Relaxed point defects in LiAlTe2 (I-42d)

Each is one defect in a periodic cell, named by the atoms that it adds and removes. Nearby atoms may have rearranged, and its site needn't be the most stable one. Unless it was free, the lattice is the bulk crystal's, which may come from another functional.

One Al vacancy (Al15Li16Te32, net moment 1 μB), relaxed in r2SCAN+rVV10:
63
Lattice="-12.7023 0 0 0 -12.7023 0 19.0535 19.0535 11.763" pbc="T T T"
Li 0 0 0.032
Al -3.084 -9.565 0.134
Li -6.352 -6.352 0.074
Al -9.619 -3.139 0.134
Te -1.724 -1.664 1.37
Te 1.723 1.664 1.37
Te -8.063 -7.935 1.499
Te -4.64 -4.768 1.499
Te -8.055 -1.532 1.476
Te -4.648 1.531 1.476
Te -1.622 -7.933 1.579
Te 1.622 -4.77 1.579
Li -6.353 -3.15 2.947
Al -3.095 -0.034 2.905
Al 3.095 0.034 2.905
Li -6.351 3.149 2.947
Al 3.157 -6.368 2.992
Al -3.158 -6.335 2.992
Li -0.043 -3.113 2.986
Li 0.042 3.112 2.986
Te 1.299 -1.164 4.306
Te -1.3 1.163 4.306
Te 4.747 -4.857 4.423
Te -4.726 -1.471 4.421
Te 4.726 1.47 4.421
Te -4.748 4.856 4.423
Te -1.581 -4.857 4.506
Te 1.58 4.856 4.506
Li 3.005 -3.012 5.682
Li -3.006 3.011 5.682
Al 6.351 0 5.863
Li 3.225 3.169 5.9
Al 6.351 6.351 5.87
Li 9.477 9.532 5.9
Al 0 6.351 5.983
Te 7.858 1.62 7.278
Te 11.204 4.664 7.349
Te 1.497 8.038 7.349
Te 4.843 11.081 7.278
Te 4.877 4.781 7.377
Te 7.825 7.92 7.377
Te 0.954 1.029 7.526
Te 11.747 11.673 7.526
Al 6.381 3.17 8.803
Li 9.55 6.313 8.826
Li 3.151 6.389 8.826
Al 6.321 9.532 8.803
Li 3.166 12.614 8.816
Li 9.536 12.79 8.816
Al 12.54 3.006 8.915
Al 12.864 9.695 8.915
Te 14.264 4.527 10.171
Te 11.14 8.175 10.171
Te 7.942 11.059 10.2
Te 4.759 14.345 10.2
Te 7.919 4.655 10.32
Te 4.783 8.046 10.32
Te 14.429 11.035 10.491
Te 10.975 14.369 10.491
Li 12.702 6.351 11.64
Al 9.541 9.599 11.694
Al 15.863 15.805 11.694
Li 6.351 12.702 11.755
